Crystal record: Cu2MoSe4 (Aem2)

Cu2MoSe4 was derived from Cu2MoSe4 (I-42m; itself a constructed crystal) by rearranging the Cu and Mo atoms into a pattern of space group Aem2.

VASP relaxed the cell in r2SCAN+rVV10, with PBE PAW potentials (Cu, Se, Mo_sv), a 500 eV cutoff, Gaussian smearing of 0.1 eV. A copy was also relaxed with rev-vdW-DF2 (VASP).

Computing times, on virtual CPUs of a shared AMD EPYC server
Method | k-points | One run
r2SCAN+rVV10 (VASP) | 5×5×4 | not given
rev-vdW-DF2 (VASP) | 5×5×4 | not given
HSE06 (VASP) | 3×3×3 | not given
PBEsol+DMFT (w2dynamics) | 6×6×4 | 17 min on 16 CPUs
One run is the wall time to compute the 14-atom cell from scratch, at fixed geometry with those k-points, plus any analysis of its bands, orbitals and charges, which differs between methods. DMFT's k-points and times are for primitive cells, which can have fewer atoms, and one run covers its bands and all the iterations of its loop.

The density of states is a broadened average over interpolated bands, and can be 20% or more from the value at the Fermi level itself.

Orthorhombic, Aem2 (No. 39), with a = 7.744 Å, b = 7.163 Å, c = 11.158 Å
Cu 4a (0, 0, 0.2406), 4c (0.238, 1/4, 0.7383)
Mo 4b (1/2, 0, 0.2740)
Se 8d (0.244, 0.008, 0.3848), 4c (0.004, 1/4, 0.1045), 4c (0.499, 1/4, 0.1231)

In r2SCAN+rVV10 another ordering, of space group Fmm2, lies 228 meV/atom lower.

Method | Formation energy (eV/atom) | Volume per atom (Å³) | Density of states within 0.4 eV of E_F (states/eV per atom)
r2SCAN+rVV10 | −0.170 | 22.10 | 0.49
rev-vdW-DF2 | −0.104 | 21.91 | 0.51

It has no band gap in r2SCAN+rVV10, and the states at the Fermi level are mainly Mo d and Se p. Dynamical mean-field theory (PBEsol+DMFT in w2dynamics; U = 9.4 eV and J = 0.98 eV on Cu d; U = 3.2 eV and J = 0.53 eV on Mo d; a static U of 3 eV on Se p) describes the paramagnet at 600 K. Such results depend on U and J, and some true Mott insulators stay metals. The paramagnet is a Fermi liquid. It has a mass enhancement of 1.2 and no large unscreened d moment.